Relaxed structures from a DFT study of the reaction Hf-O-H* + ZnEt2 → Hf-O-ZnEt* + C2H6 (next cycle's ligand exchange; following O-H* + HfCl4 → O-HfCl3* + HCl and then O-HfCl3* + H2O → O-HfCl2(OH)* + HCl and then O-HfCl2(OH)* + H2O → O-HfCl(OH)2* + HCl and then O-HfCl(OH)2* + H2O → O-Hf(OH)3* + HCl; the grafted Hf is bonded to one O and one OH of the surface) on α-cristobalite SiO2(101) with 4.9 single silanols per nm²

They can include metastable forms and reference structures, such as a clean host or a free molecule. Learned potentials proposed many of the starting structures, and made any amorphous part.

A slab (C2H22HfO67Si32Zn), relaxed in r2SCAN+rVV10 with the first 40 atoms held:
125
Lattice="12.8567 0 0 -2.0524 12.6918 0 0 0 27.5" pbc="T T F"
H 7.08 2.814 6
H 3.353 5.987 6
H -0.375 9.16 6
H 8.755 12.333 6
H 1.73 0.184 6.474
H 10.859 3.357 6.474
H 7.132 6.53 6.474
H 3.405 9.703 6.474
O 5.86 1.102 7.332
O 2.133 4.275 7.332
O 11.262 7.448 7.332
O 7.535 10.621 7.332
Si 6.589 2.542 7.355
Si 2.862 5.715 7.355
Si -0.866 8.888 7.355
Si 8.264 12.061 7.355
Si 2.254 0.294 7.843
O 9.266 0.518 7.774
Si 11.383 3.467 7.843
O 5.539 3.691 7.774
Si 7.656 6.64 7.843
O 1.812 6.864 7.774
Si 3.929 9.813 7.843
O 10.942 10.037 7.774
O 0 2.816 7.898
O 9.129 5.989 7.898
O 5.402 9.162 7.898
O 1.675 12.335 7.898
Si 5.232 0.017 8.345
O 2.383 1.84 8.29
Si 1.505 3.19 8.345
O 11.512 5.013 8.29
Si 10.634 6.363 8.345
O 7.785 8.186 8.29
Si 6.907 9.536 8.345
O 4.058 11.358 8.29
O 7.806 2.577 8.414
O 4.078 5.75 8.414
O 0.351 8.923 8.414
O 9.48 12.096 8.414
Si 9.108 1.72 8.849
Si 1.651 8.062 8.847
Si 10.777 11.237 8.846
O 10.407 2.678 8.864
Si 5.376 4.891 8.853
O 6.679 5.847 8.863
O 2.95 9.024 8.864
O -0.775 12.19 8.864
O 5.261 0.683 9.818
O 1.534 3.821 9.832
O 10.639 7.008 9.826
O 6.918 10.17 9.829
O 8.949 1.128 10.346
O 5.18 4.306 10.345
O 1.473 7.45 10.33
O 10.556 10.647 10.331
O 1.754 11.711 11.182
Si 4.58 0.437 11.255
O 0.088 2.195 11.285
Si 0.891 3.601 11.294
O 9.211 5.379 11.296
Si 9.999 6.792 11.291
O 5.494 8.525 11.309
Si 6.297 9.925 11.293
O 3.582 1.635 11.644
O -0.097 4.831 11.637
O 8.997 8.007 11.645
O 5.281 11.143 11.649
Si 1.985 7.688 11.846
Si 11.099 10.86 11.839
Si 9.459 1.376 11.864
Si 5.698 4.514 11.867
O -0.291 10.202 11.992
O 10.91 0.735 12.143
O 7.163 3.867 12.062
O 3.441 7.054 12.111
O 9.574 2.942 12.206
O 5.834 6.078 12.231
O 2.12 9.268 12.15
O -1.6 12.428 12.183
Si 1.24 10.618 12.267
O 5.755 0.435 12.381
Si 12.466 1.1 12.385
O 2.05 3.601 12.425
Si 8.689 4.287 12.376
O 11.186 6.804 12.388
Si 4.987 7.439 12.417
O 7.468 9.983 12.402
Si 5.063 12.338 12.702
O 8.379 0.626 12.824
Si 3.382 2.762 12.803
O 4.664 3.746 12.847
Si -0.344 5.969 12.765
O 0.928 6.973 12.842
Si 8.799 9.136 12.798
O 10.078 10.123 12.847
O 1.481 11.251 13.727
O -0.156 1.684 13.882
O 8.794 4.866 13.883
O 5.284 7.993 13.898
H 0.757 1.689 14.198
O 3.061 2.096 14.242
H 9.669 5.083 14.224
O -0.678 5.312 14.212
O 4.745 11.67 14.197
O 8.619 8.502 14.272
H 7.779 8.061 14.441
H 4.672 8.604 14.404
H 5.223 10.854 14.412
H -0.09 4.632 14.552
H 3.714 1.561 14.731
H 2.349 5.578 14.676
Hf 2.697 11.209 15.235
O 3.746 9.555 15.297
O 4.838 0.41 15.82
C 2.446 5.438 15.755
H 1.957 4.49 16.012
H 3.511 5.305 15.958
Zn 2.616 8.314 16.092
H 5.476 1.007 16.211
H 0.777 6.695 16.345
C 1.851 6.613 16.539
O 1.575 10.265 16.601
H 0.695 10.428 16.942
H 1.957 6.449 17.616

A slab (C2H22HfO67Si32Zn), relaxed in r2SCAN+rVV10 with the first 40 atoms held:
125
Lattice="12.8567 0 0 -2.0524 12.6918 0 0 0 27.5" pbc="T T F"
H 7.08 2.814 6
H 3.353 5.987 6
H -0.375 9.16 6
H 8.755 12.333 6
H 1.73 0.184 6.474
H 10.859 3.357 6.474
H 7.132 6.53 6.474
H 3.405 9.703 6.474
O 5.86 1.102 7.332
O 2.133 4.275 7.332
O 11.262 7.448 7.332
O 7.535 10.621 7.332
Si 6.589 2.542 7.355
Si 2.862 5.715 7.355
Si -0.866 8.888 7.355
Si 8.264 12.061 7.355
Si 2.254 0.294 7.843
O 9.266 0.518 7.774
Si 11.383 3.467 7.843
O 5.539 3.691 7.774
Si 7.656 6.64 7.843
O 1.812 6.864 7.774
Si 3.929 9.813 7.843
O 10.942 10.037 7.774
O 0 2.816 7.898
O 9.129 5.989 7.898
O 5.402 9.162 7.898
O 1.675 12.335 7.898
Si 5.232 0.017 8.345
O 2.383 1.84 8.29
Si 1.505 3.19 8.345
O 11.512 5.013 8.29
Si 10.634 6.363 8.345
O 7.785 8.186 8.29
Si 6.907 9.536 8.345
O 4.058 11.358 8.29
O 7.806 2.577 8.414
O 4.078 5.75 8.414
O 0.351 8.923 8.414
O 9.48 12.096 8.414
Si 9.109 1.721 8.848
Si 1.649 8.062 8.849
Si 10.779 11.238 8.849
O 10.408 2.677 8.864
Si 5.377 4.893 8.854
O 6.68 5.847 8.863
O 2.95 9.021 8.865
O -0.774 12.191 8.864
O 5.249 0.66 9.828
O 1.547 3.833 9.823
O 10.64 7.01 9.824
O 6.923 10.159 9.834
O 8.947 1.135 10.347
O 1.45 7.453 10.331
O 10.565 10.664 10.341
O 5.183 4.321 10.351
O 0.106 2.17 11.235
O 1.758 11.695 11.248
Si 4.58 0.424 11.273
Si 0.89 3.588 11.27
O 9.2 5.385 11.287
Si 9.998 6.793 11.288
O 5.475 8.525 11.313
Si 6.292 9.916 11.294
O 3.586 1.63 11.648
O -0.131 4.792 11.605
O 9.001 8.011 11.644
O 5.288 11.149 11.634
Si 9.459 1.389 11.863
Si 5.688 4.53 11.878
Si 1.957 7.662 11.854
Si 11.095 10.868 11.857
O -0.302 10.206 12.027
O 10.914 0.756 12.138
O 7.153 3.884 12.08
O 3.421 7.033 12.08
O 9.564 2.954 12.21
O 2.093 9.237 12.187
O -1.605 12.434 12.222
O 5.818 6.091 12.26
Si 1.232 10.597 12.325
O 5.766 0.433 12.39
Si 12.471 1.116 12.368
O 2.039 3.597 12.408
Si 8.682 4.302 12.377
O 11.184 6.789 12.386
Si 4.95 7.446 12.42
O 7.453 9.965 12.414
Si 5.078 12.336 12.694
O 8.389 0.628 12.824
Si 3.371 2.764 12.798
O 4.65 3.753 12.845
Si -0.363 5.917 12.75
O 0.912 6.913 12.837
Si 8.795 9.133 12.803
O 10.059 10.136 12.852
O -0.15 1.776 13.84
O 1.472 11.198 13.799
O 8.802 4.89 13.881
O 5.205 8.024 13.9
H 0.758 1.741 14.174
O 3.047 2.104 14.237
H 9.68 5.125 14.202
O -0.691 5.203 14.174
O 4.779 11.651 14.186
H -0.37 4.304 14.302
O 8.635 8.491 14.276
H 7.821 8.008 14.447
H 4.585 8.598 14.428
H 5.255 10.833 14.399
H 3.729 1.589 14.719
Hf 2.756 11.305 15.252
O 3.765 9.628 15.425
O 4.941 0.565 15.62
H 5.618 1.176 15.917
Zn 3.008 8.706 16.827
O 1.802 10.673 16.883
H 1.122 11.044 17.445
H 1.461 7.223 18.038
H 3.073 6.544 18.076
C 2.513 7.473 18.205
C 2.708 8.027 19.619
H 3.758 8.232 19.835
H 2.16 8.96 19.77
H 2.355 7.321 20.377
